Relaxed crystal structures

Ca2TiO4 (I4/mmm), relaxed in r2SCAN:
{"group": "I4/mmm", "cell": {"a": 3.817, "c": 11.887}, "sites": [["Ca", "4e", 0, 0, 0.3538], ["Ti", "2a", 0, 0, 0], ["O", "4c", 0, 0.5, 0], ["O", "4e", 0, 0, 0.1657]]}
